Relaxed structures from a DFT study of Co on Si's site in SiC (P63mc)

They can include metastable forms and reference structures, such as a clean host or a free molecule. Learned potentials proposed many of the starting structures, and made any amorphous part.

A periodic cell (C200CoSi199, net moment 1 μB), relaxed in HSE06:
400
Lattice="15.3638 0 0 -7.6819 13.3055 0 0 0 20.1123" pbc="T T T"
Si 6.145 0 -0.001
Si 9.218 0 -0.001
Si 7.682 2.662 -0.001
Si 6.146 5.323 -0.002
Si 9.218 5.323 -0.002
Si -4.61 7.984 -0.002
Si 4.609 7.984 -0.002
Si 7.682 7.984 -0.001
Si -6.146 10.644 -0.002
Si -3.073 10.645 -0.001
Si 0 10.645 -0.001
Si 3.073 10.645 -0.001
Si 6.145 10.644 -0.002
C 6.145 0 1.885
C 9.218 0 1.885
C 12.291 -0.001 1.882
C -1.538 2.661 1.878
C 1.537 2.661 1.878
C 4.61 2.662 1.882
C 7.682 2.661 1.885
C 10.753 2.662 1.882
C -3.075 5.324 1.88
C 0 5.324 1.878
C 3.075 5.324 1.88
C 6.146 5.323 1.885
C 9.218 5.323 1.885
C -4.61 7.984 1.885
C -1.538 7.984 1.882
C 1.537 7.984 1.882
C 4.609 7.984 1.885
C 7.682 7.984 1.885
C -6.146 10.644 1.885
C -3.073 10.645 1.885
C 0 10.645 1.885
C 3.073 10.645 1.885
C 6.145 10.644 1.885
C -7.682 13.303 1.88
C -4.609 13.304 1.882
Si 0 1.772 2.502
Si 3.074 1.773 2.505
Si 6.145 1.774 2.513
Si 9.218 1.774 2.513
Si 12.289 1.773 2.505
Si -1.539 4.437 2.502
Si 1.538 4.437 2.502
Si 4.609 4.436 2.512
Si 7.682 4.436 2.513
Si 10.754 4.436 2.512
Si -3.073 7.097 2.512
Si 0 7.099 2.505
Si 3.073 7.097 2.512
Si 6.145 7.097 2.514
Si 9.218 7.097 2.514
Si -4.61 9.758 2.514
Si -1.537 9.757 2.513
Si 1.536 9.757 2.513
Si 4.609 9.758 2.514
Si 7.682 9.757 2.514
Si -6.146 12.418 2.512
Si -3.073 12.419 2.513
Si 0 12.419 2.514
Si 3.073 12.419 2.513
Si 6.145 12.418 2.512
C 0 1.771 4.39
C 3.075 1.773 4.394
C 6.145 1.775 4.406
C 9.219 1.775 4.406
C 12.288 1.773 4.394
C -1.54 4.437 4.39
C 1.539 4.437 4.39
C 4.609 4.436 4.405
C 7.682 4.436 4.406
C 10.755 4.436 4.405
C -3.073 7.096 4.405
C 0 7.1 4.394
C 3.073 7.096 4.405
C 6.145 7.097 4.406
C 9.218 7.097 4.406
C -4.61 9.758 4.406
C -1.537 9.757 4.406
C 1.536 9.757 4.406
C 4.609 9.758 4.406
C 7.682 9.758 4.406
C -6.146 12.419 4.405
C -3.074 12.419 4.406
C 0 12.419 4.407
C 3.073 12.419 4.406
C 6.146 12.419 4.405
Si 0 0.001 5.024
Si 3.071 0.003 5.024
Si 6.145 0.001 5.027
Si 9.219 0.001 5.027
Si 12.293 0.003 5.024
Si -1.532 2.664 5.001
Si 1.531 2.664 5.001
Si 4.606 2.662 5.024
Si 7.682 2.662 5.026
Si 10.758 2.662 5.024
Si -3.072 5.322 5.024
Si 0 5.317 5.001
Si 3.071 5.322 5.024
Si 6.145 5.322 5.027
Si 9.218 5.322 5.027
Si -4.609 7.983 5.027
Si -1.535 7.981 5.024
Si 1.535 7.981 5.024
Si 4.609 7.983 5.027
Si 7.682 7.984 5.027
Si -6.146 10.645 5.027
Si -3.073 10.645 5.026
Si 0 10.644 5.027
Si 3.073 10.645 5.026
Si 6.145 10.645 5.027
C 3.07 0.005 6.912
C 6.144 0.001 6.914
C 9.219 0.001 6.914
C 12.293 0.005 6.912
C 1.554 2.651 6.87
C 4.604 2.661 6.912
C 7.682 2.661 6.913
C 10.76 2.661 6.912
C 13.809 2.651 6.87
C 0 5.344 6.87
C 3.077 5.325 6.912
C 6.146 5.323 6.913
C 9.218 5.323 6.913
C 12.287 5.325 6.912
C -4.61 7.984 6.913
C -1.534 7.979 6.912
C 1.533 7.979 6.912
C 4.61 7.984 6.913
C 7.682 7.984 6.914
C -6.146 10.644 6.913
C -3.072 10.645 6.913
C 0 10.643 6.914
C 3.072 10.645 6.913
C 6.146 10.644 6.913
C 7.682 13.301 6.912
Si 4.607 0.888 7.544
Si 7.682 0.887 7.543
Si 10.756 0.888 7.545
Si 6.144 3.551 7.544
Si 9.219 3.551 7.544
Si 4.611 6.211 7.544
Si 7.682 6.21 7.543
Si 10.752 6.211 7.544
Si -3.075 8.868 7.544
Si 0 8.868 7.545
Si 3.074 8.868 7.544
Si 6.145 8.87 7.543
Si 9.218 8.87 7.543
Si -4.612 11.532 7.544
Si -1.536 11.532 7.543
Si 1.536 11.532 7.543
Si 4.612 11.532 7.544
Si 7.682 11.529 7.544
Si 1.522 0.886 7.552
Si 13.841 0.886 7.552
Co 0 3.548 7.568
Si 3.067 3.561 7.552
Si 12.297 3.561 7.552
Si -1.544 6.198 7.552
Si 1.544 6.198 7.552
C 1.535 0.889 9.439
C 4.608 0.888 9.435
C 7.682 0.887 9.434
C 10.755 0.888 9.435
C 13.828 0.889 9.439
C 3.07 3.548 9.439
C 6.145 3.548 9.435
C 9.219 3.548 9.435
C 12.293 3.548 9.439
C -1.535 6.208 9.439
C 1.535 6.208 9.439
C 4.608 6.209 9.435
C 7.682 6.209 9.434
C 10.755 6.209 9.435
C -3.073 8.87 9.435
C 0 8.87 9.435
C 3.072 8.87 9.435
C 6.145 8.871 9.435
C 9.218 8.871 9.435
C -4.61 11.532 9.435
C -1.537 11.532 9.434
C 1.536 11.532 9.434
C 4.609 11.532 9.435
C 7.682 11.533 9.435
C 0 3.548 9.522
Si 0 0.002 10.06
Si 3.071 0.002 10.057
Si 6.145 0 10.056
Si 9.218 0 10.056
Si 12.292 0.002 10.057
Si -1.528 2.667 10.071
Si 1.527 2.667 10.07
Si 4.607 2.662 10.057
Si 7.682 2.661 10.056
Si 10.756 2.662 10.057
Si -3.071 5.321 10.06
Si 0 5.312 10.07
Si 3.071 5.321 10.06
Si 6.145 5.323 10.057
Si 9.219 5.323 10.057
Si -4.609 7.983 10.057
Si -1.536 7.982 10.057
Si 1.535 7.982 10.057
Si 4.609 7.983 10.057
Si 7.682 7.984 10.056
Si -6.146 10.645 10.057
Si -3.073 10.645 10.056
Si 0 10.644 10.056
Si 3.072 10.645 10.056
Si 6.146 10.645 10.057
C 0 0 11.945
C 3.073 0 11.944
C 6.145 0 11.942
C 9.218 0 11.942
C 12.29 0 11.944
C 4.61 2.661 11.944
C 7.682 2.661 11.942
C 10.754 2.661 11.944
C -3.073 5.322 11.945
C 3.072 5.322 11.945
C 6.145 5.322 11.942
C 9.218 5.322 11.942
C -4.609 7.984 11.942
C -1.537 7.985 11.944
C 1.536 7.985 11.944
C 4.609 7.984 11.942
C 7.682 7.984 11.942
C -6.146 10.645 11.942
C -3.073 10.645 11.942
C 0 10.645 11.942
C 3.072 10.645 11.942
C 6.145 10.645 11.942
C 1.544 2.657 11.959
C 13.819 2.657 11.959
C 0 5.332 11.959
Si 0 1.776 12.576
Si 3.075 1.773 12.578
Si 6.146 1.775 12.571
Si 9.218 1.774 12.571
Si 12.288 1.773 12.578
Si -1.536 4.435 12.576
Si 1.535 4.435 12.576
Si 4.609 4.435 12.572
Si 7.682 4.435 12.571
Si 10.755 4.435 12.572
Si -3.073 7.097 12.572
Si 0 7.1 12.578
Si 3.072 7.097 12.572
Si 6.145 7.097 12.571
Si 9.218 7.097 12.571
Si -4.609 9.758 12.571
Si -1.537 9.758 12.571
Si 1.536 9.758 12.571
Si 4.609 9.758 12.571
Si 7.682 9.758 12.571
Si -6.146 12.419 12.572
Si -3.073 12.418 12.571
Si 0 12.419 12.57
Si 3.072 12.418 12.571
Si 6.145 12.419 12.572
C 0 1.774 14.467
C 3.076 1.772 14.468
C 6.146 1.774 14.463
C 9.217 1.774 14.463
C 12.288 1.772 14.468
C -1.537 4.436 14.467
C 1.537 4.436 14.467
C 4.609 4.435 14.463
C 7.682 4.435 14.462
C 10.754 4.435 14.463
C -3.073 7.097 14.463
C 0 7.1 14.468
C 3.072 7.097 14.463
C 6.145 7.097 14.462
C 9.218 7.097 14.462
C -4.609 9.758 14.462
C -1.537 9.758 14.463
C 1.536 9.758 14.463
C 4.609 9.758 14.462
C 7.682 9.758 14.462
C -6.145 12.419 14.463
C -3.073 12.418 14.463
C 0 12.419 14.462
C 3.072 12.418 14.463
C 6.145 12.419 14.463
Si 0 0 15.084
Si 3.074 -0.001 15.085
Si 6.146 0 15.083
Si 9.218 0 15.083
Si 12.29 -0.001 15.085
Si -1.538 2.661 15.085
Si 1.537 2.661 15.085
Si 4.61 2.661 15.085
Si 7.682 2.661 15.083
Si 10.753 2.661 15.085
Si -3.073 5.323 15.084
Si 0 5.324 15.085
Si 3.073 5.323 15.084
Si 6.145 5.322 15.083
Si 9.218 5.322 15.083
Si -4.609 7.984 15.083
Si -1.537 7.985 15.085
Si 1.536 7.985 15.085
Si 4.609 7.984 15.083
Si 7.682 7.984 15.083
Si -6.146 10.645 15.083
Si -3.073 10.645 15.083
Si 0 10.645 15.083
Si 3.072 10.645 15.083
Si 6.145 10.645 15.083
C 0 -0.001 16.97
C 3.073 -0.001 16.971
C 6.145 0 16.97
C 9.218 0 16.97
C 12.29 -0.001 16.971
C -1.537 2.661 16.97
C 1.537 2.661 16.97
C 4.61 2.662 16.971
C 7.682 2.661 16.97
C 10.753 2.662 16.971
C -3.074 5.323 16.97
C 0 5.323 16.97
C 3.073 5.323 16.97
C 6.146 5.323 16.969
C 9.218 5.323 16.969
C -4.61 7.984 16.969
C -1.537 7.985 16.971
C 1.537 7.985 16.971
C 4.609 7.984 16.969
C 7.682 7.984 16.969
C -6.146 10.644 16.969
C -3.073 10.645 16.97
C 0 10.645 16.97
C 3.072 10.645 16.97
C 6.145 10.644 16.969
Si 1.536 0.887 17.597
Si 4.609 0.887 17.598
Si 7.682 0.887 17.598
Si 10.754 0.887 17.598
Si 13.827 0.887 17.597
Si 0 3.548 17.596
Si 3.073 3.549 17.597
Si 6.146 3.549 17.598
Si 9.217 3.549 17.598
Si 12.29 3.549 17.597
Si -1.537 6.21 17.597
Si 1.537 6.21 17.597
Si 4.61 6.21 17.597
Si 7.682 6.21 17.598
Si 10.754 6.21 17.597
Si -3.074 8.871 17.598
Si 0 8.871 17.598
Si 3.073 8.871 17.598
Si 6.145 8.871 17.598
Si 9.218 8.871 17.598
Si -4.609 11.531 17.598
Si -1.537 11.532 17.598
Si 1.536 11.532 17.598
Si 4.609 11.531 17.598
Si 7.682 11.531 17.597
C 1.536 0.886 19.488
C 4.609 0.887 19.49
C 7.682 0.887 19.49
C 10.754 0.887 19.49
C 13.827 0.886 19.488
C 0 3.548 19.487
C 3.073 3.549 19.488
C 6.146 3.549 19.49
C 9.217 3.549 19.49
C 12.29 3.549 19.488
C -1.537 6.21 19.488
C 1.537 6.21 19.488
C 4.61 6.21 19.489
C 7.682 6.21 19.49
C 10.753 6.21 19.489
C -3.074 8.871 19.49
C 0 8.871 19.49
C 3.073 8.871 19.49
C 6.146 8.87 19.49
C 9.218 8.87 19.49
C -4.61 11.531 19.49
C -1.537 11.532 19.49
C 1.536 11.532 19.49
C 4.609 11.531 19.49
C 7.682 11.53 19.489
Si 0 -0.001 20.107
Si 3.073 -0.001 20.109
Si 12.291 -0.001 20.109
Si -1.537 2.661 20.106
Si 1.537 2.661 20.106
Si 4.61 2.662 20.109
Si 10.754 2.662 20.109
Si -3.074 5.323 20.107
Si 0 5.323 20.106
Si 3.074 5.323 20.107
Si -1.538 7.984 20.109
Si 1.537 7.984 20.109

A periodic cell (C200CoSi199, charge -1, net moment 4 μB), relaxed in HSE06:
400
Lattice="15.3638 0 0 -7.6819 13.3055 0 0 0 20.1123" pbc="T T T"
Si -0.001 0.001 0.001
Si 3.072 0 0
Si 6.145 0 0
Si 9.218 0 -0.001
Si 12.291 -0.001 -0.002
Si -1.537 2.662 0.001
Si 1.535 2.662 0.001
Si 4.609 2.662 0
Si 7.681 2.662 0
Si -3.073 5.323 0
Si 0 5.322 0.001
Si 3.072 5.322 0.001
Si 6.145 5.323 0.001
Si 9.218 5.323 0
Si -4.61 7.984 0
Si 1.537 7.984 -0.002
Si 4.609 7.984 0
Si 7.681 7.984 0
Si -6.146 10.645 0.001
Si -3.074 10.645 0
Si 0 10.644 -0.001
Si 3.073 10.644 -0.001
Si 6.145 10.645 0
C -0.001 0.001 1.885
C 3.072 -0.001 1.882
C 6.145 0 1.884
C 9.218 0 1.884
C 1.536 2.661 1.884
C 4.61 2.662 1.882
C 7.681 2.662 1.884
C 10.751 2.663 1.88
C 13.826 2.661 1.883
C -3.074 5.323 1.883
C -0.001 5.324 1.883
C 3.072 5.322 1.885
C 6.144 5.323 1.885
C 9.217 5.323 1.885
C -4.61 7.984 1.885
C -1.539 7.985 1.88
C 1.537 7.985 1.88
C 4.608 7.984 1.885
C 7.681 7.984 1.886
C -6.146 10.645 1.885
C -3.074 10.645 1.884
C -0.001 10.645 1.884
C 3.072 10.645 1.884
C 6.145 10.645 1.885
C 4.608 13.304 1.88
Si -0.001 1.776 2.52
Si 3.073 1.774 2.514
Si 6.144 1.775 2.515
Si 9.218 1.775 2.514
Si 12.287 1.773 2.51
Si -1.538 4.436 2.517
Si 1.534 4.435 2.52
Si 4.607 4.435 2.517
Si 7.681 4.436 2.516
Si 10.755 4.435 2.515
Si -3.073 7.096 2.515
Si -0.001 7.101 2.51
Si 3.071 7.096 2.516
Si 6.144 7.097 2.516
Si 9.218 7.097 2.516
Si -4.61 9.758 2.516
Si -1.537 9.758 2.514
Si 1.536 9.757 2.514
Si 4.608 9.758 2.516
Si 7.681 9.758 2.516
Si -6.147 12.42 2.517
Si -3.074 12.419 2.515
Si -0.001 12.419 2.514
Si 3.073 12.419 2.514
Si 6.145 12.42 2.516
C -0.001 1.776 4.406
C 3.078 1.771 4.396
C 6.146 1.774 4.404
C 9.215 1.774 4.404
C 12.28 1.77 4.388
C -1.539 4.437 4.401
C 1.534 4.435 4.406
C 4.608 4.435 4.407
C 7.681 4.436 4.406
C 10.753 4.436 4.405
C -3.074 7.098 4.405
C -0.002 7.108 4.388
C 3.071 7.096 4.406
C 6.144 7.097 4.407
C 9.217 7.097 4.406
C -4.61 9.758 4.406
C -1.538 9.76 4.404
C 1.536 9.759 4.404
C 4.609 9.758 4.406
C 7.681 9.758 4.407
C -6.146 12.42 4.407
C -3.072 12.418 4.404
C 0 12.419 4.405
C 3.071 12.418 4.404
C 6.145 12.42 4.406
Si -0.001 0.007 5.033
Si 3.073 0.002 5.031
Si 6.145 0 5.027
Si 9.218 0.001 5.027
Si 12.289 0.004 5.028
Si 1.538 2.66 5.044
Si 4.608 2.66 5.031
Si 7.681 2.661 5.028
Si 10.754 2.66 5.028
Si 13.818 2.66 5.032
Si -3.07 5.321 5.031
Si -0.004 5.331 5.032
Si 3.067 5.319 5.033
Si 6.143 5.321 5.029
Si 9.218 5.322 5.029
Si -4.609 7.984 5.029
Si -1.536 7.985 5.028
Si 1.532 7.983 5.028
Si 4.606 7.983 5.029
Si 7.681 7.984 5.029
Si -6.146 10.647 5.029
Si -3.073 10.646 5.028
Si -0.001 10.644 5.027
Si 3.071 10.645 5.028
Si 6.144 10.647 5.029
C 0 0.001 6.915
C 6.148 -0.001 6.913
C 9.217 0 6.913
C 1.624 2.61 6.894
C 13.74 2.624 6.874
C 4.628 2.661 6.915
C 7.682 2.662 6.914
C 10.736 2.663 6.913
C 3.072 5.321 6.915
C 6.145 5.323 6.915
C 9.215 5.324 6.914
C 12.286 5.325 6.914
C -0.012 5.416 6.874
C -1.547 7.998 6.913
C 1.542 7.993 6.913
C 4.609 7.984 6.914
C 7.68 7.984 6.914
C 10.751 7.985 6.914
C -6.147 10.644 6.915
C -3.073 10.644 6.914
C 0 10.646 6.913
C 3.073 10.645 6.913
C 6.145 10.644 6.914
C -4.6 13.289 6.915
C 4.604 13.296 6.913
Si 1.546 0.89 7.541
Si 4.61 0.887 7.541
Si 7.682 0.887 7.541
Si 10.755 0.889 7.539
Si 13.825 0.902 7.536
Co 0.003 3.547 7.54
Si 3.075 3.539 7.541
Si 6.149 3.547 7.542
Si 9.214 3.548 7.541
Si 12.289 3.543 7.537
Si -1.532 6.214 7.537
Si 1.522 6.204 7.536
Si 4.604 6.207 7.541
Si 7.68 6.21 7.542
Si 10.756 6.209 7.541
Si -3.075 8.874 7.541
Si -0.002 8.869 7.539
Si 3.072 8.872 7.541
Si 6.144 8.871 7.542
Si 9.217 8.871 7.542
Si -4.606 11.529 7.542
Si -1.536 11.531 7.541
Si 1.536 11.532 7.54
Si 4.607 11.532 7.541
Si 7.681 11.537 7.541
C 1.541 0.883 9.438
C 4.611 0.886 9.435
C 7.683 0.887 9.434
C 10.755 0.887 9.434
C 13.827 0.887 9.433
C 3.078 3.546 9.438
C 6.148 3.548 9.436
C 9.218 3.548 9.435
C 12.292 3.546 9.435
C -1.534 6.209 9.435
C 1.536 6.21 9.433
C 4.609 6.209 9.435
C 7.682 6.21 9.435
C 10.755 6.209 9.435
C -3.073 8.87 9.435
C 0 8.87 9.434
C 3.073 8.871 9.435
C 6.145 8.871 9.435
C 9.218 8.87 9.435
C -4.608 11.529 9.436
C -1.536 11.531 9.434
C 1.536 11.531 9.434
C 4.609 11.531 9.435
C 7.682 11.531 9.435
C 0.009 3.543 9.533
Si -3.067 5.319 10.05
Si 0.001 0.005 10.05
Si 3.072 0.001 10.054
Si 6.146 0 10.054
Si 9.22 0.001 10.053
Si 12.295 0.003 10.052
Si -1.523 2.664 10.056
Si 1.533 2.663 10.062
Si 4.608 2.662 10.054
Si 7.683 2.662 10.054
Si 10.76 2.663 10.053
Si 0.004 5.31 10.056
Si 3.069 5.319 10.05
Si 6.145 5.322 10.054
Si 9.22 5.322 10.053
Si -4.608 7.982 10.053
Si -1.535 7.978 10.053
Si 1.536 7.979 10.052
Si 4.608 7.982 10.053
Si 7.682 7.984 10.054
Si -6.146 10.645 10.054
Si -3.073 10.643 10.054
Si 0 10.643 10.053
Si 3.073 10.644 10.053
Si 6.146 10.646 10.053
C 0 0 11.942
C 6.147 -0.001 11.942
C 9.219 0 11.942
C 12.29 -0.001 11.942
C 4.612 2.659 11.944
C 7.683 2.661 11.943
C 10.754 2.66 11.943
C -3.072 5.322 11.941
C 3.073 5.322 11.942
C 6.146 5.322 11.942
C 9.219 5.322 11.942
C -4.609 7.983 11.942
C -1.536 7.985 11.943
C 1.536 7.984 11.942
C 4.609 7.983 11.942
C 7.682 7.983 11.942
C -6.145 10.644 11.942
C -3.072 10.644 11.943
C 0 10.644 11.942
C 3.073 10.644 11.942
C 6.146 10.645 11.942
C -4.606 13.304 11.944
C 1.547 2.655 11.957
C 13.82 2.656 11.955
C 0.001 5.332 11.955
Si 0.001 1.776 12.57
Si 3.076 1.772 12.576
Si 6.146 1.774 12.57
Si 9.219 1.774 12.569
Si 12.29 1.774 12.574
Si -1.534 4.434 12.569
Si 1.535 4.433 12.57
Si 4.608 4.434 12.568
Si 7.682 4.435 12.569
Si 10.757 4.435 12.568
Si -3.071 7.095 12.568
Si 0 7.097 12.574
Si 3.071 7.095 12.568
Si 6.145 7.096 12.569
Si 9.219 7.096 12.568
Si -4.609 9.757 12.569
Si -1.536 9.756 12.569
Si 1.537 9.756 12.568
Si 4.609 9.757 12.568
Si 7.682 9.758 12.569
Si -6.145 12.42 12.568
Si -3.072 12.418 12.57
Si 0.001 12.418 12.568
Si 3.074 12.419 12.568
Si 6.146 12.42 12.568
C 0 1.773 14.465
C 3.077 1.772 14.469
C 6.147 1.774 14.463
C 9.218 1.774 14.463
C 12.288 1.772 14.467
C -1.537 4.436 14.465
C 1.537 4.435 14.465
C 4.609 4.435 14.463
C 7.682 4.435 14.462
C 10.755 4.435 14.462
C -3.073 7.097 14.462
C 0 7.1 14.467
C 3.073 7.096 14.462
C 6.146 7.096 14.462
C 9.218 7.096 14.462
C -4.609 9.757 14.462
C -1.536 9.758 14.463
C 1.537 9.758 14.462
C 4.609 9.757 14.462
C 7.682 9.757 14.462
C -6.145 12.419 14.463
C -3.072 12.418 14.463
C 0 12.418 14.462
C 3.073 12.418 14.462
C 6.145 12.419 14.462
Si 0 0.001 15.083
Si 3.074 -0.001 15.085
Si 6.146 0 15.083
Si 9.218 0 15.082
Si 12.291 0 15.084
Si -1.537 2.661 15.082
Si 1.537 2.661 15.083
Si 4.61 2.661 15.084
Si 7.682 2.661 15.083
Si 10.754 2.661 15.084
Si -3.072 5.322 15.082
Si 0 5.323 15.082
Si 3.072 5.322 15.083
Si 6.145 5.322 15.082
Si 9.219 5.322 15.082
Si -4.609 7.983 15.082
Si -1.536 7.984 15.084
Si 1.536 7.984 15.084
Si 4.609 7.983 15.082
Si 7.682 7.983 15.082
Si -6.145 10.645 15.082
Si -3.072 10.644 15.083
Si 0 10.644 15.082
Si 3.073 10.645 15.082
Si 6.146 10.645 15.082
C 0 0 16.97
C 3.073 -0.001 16.971
C 6.146 0 16.969
C 9.218 0 16.969
C 12.291 -0.001 16.97
C -1.537 2.661 16.97
C 1.537 2.661 16.97
C 4.61 2.662 16.971
C 7.682 2.661 16.969
C 10.754 2.662 16.97
C -3.074 5.323 16.969
C 0 5.323 16.97
C 3.073 5.323 16.97
C 6.145 5.323 16.969
C 9.218 5.323 16.969
C -4.61 7.984 16.969
C -1.537 7.984 16.97
C 1.537 7.984 16.97
C 4.609 7.983 16.969
C 7.682 7.984 16.969
C -6.146 10.644 16.969
C -3.073 10.644 16.969
C 0 10.645 16.969
C 3.073 10.644 16.969
C 6.146 10.644 16.969
Si 1.536 0.887 17.599
Si 4.609 0.887 17.599
Si 7.682 0.887 17.598
Si 10.755 0.887 17.598
Si 13.827 0.887 17.598
Si 0 3.548 17.598
Si 3.072 3.548 17.599
Si 6.146 3.549 17.599
Si 9.218 3.549 17.598
Si 12.291 3.548 17.598
Si -1.537 6.209 17.598
Si 1.536 6.209 17.598
Si 4.609 6.209 17.599
Si 7.682 6.21 17.598
Si 10.754 6.21 17.598
Si -3.074 8.871 17.598
Si 0 8.87 17.598
Si 3.073 8.871 17.598
Si 6.145 8.871 17.598
Si 9.218 8.871 17.598
Si -4.61 11.531 17.599
Si -1.537 11.531 17.598
Si 1.536 11.532 17.598
Si 4.609 11.531 17.598
Si 7.682 11.532 17.599
C 1.536 0.887 19.49
C 4.609 0.887 19.49
C 7.681 0.888 19.489
C 10.754 0.887 19.489
C 13.827 0.887 19.489
C 0 3.548 19.489
C 3.072 3.549 19.49
C 6.145 3.549 19.489
C 9.217 3.549 19.489
C 12.29 3.549 19.489
C -1.537 6.21 19.489
C 1.536 6.21 19.489
C 4.609 6.21 19.49
C 7.681 6.21 19.49
C 10.754 6.21 19.489
C -3.075 8.871 19.489
C -0.001 8.871 19.489
C 3.073 8.871 19.489
C 6.145 8.871 19.49
C 9.217 8.871 19.49
C -4.61 11.531 19.489
C -1.537 11.532 19.489
C 1.536 11.532 19.489
C 4.609 11.531 19.489
C 7.681 11.532 19.49
Si 10.753 2.662 20.11
Si -1.538 7.984 20.11
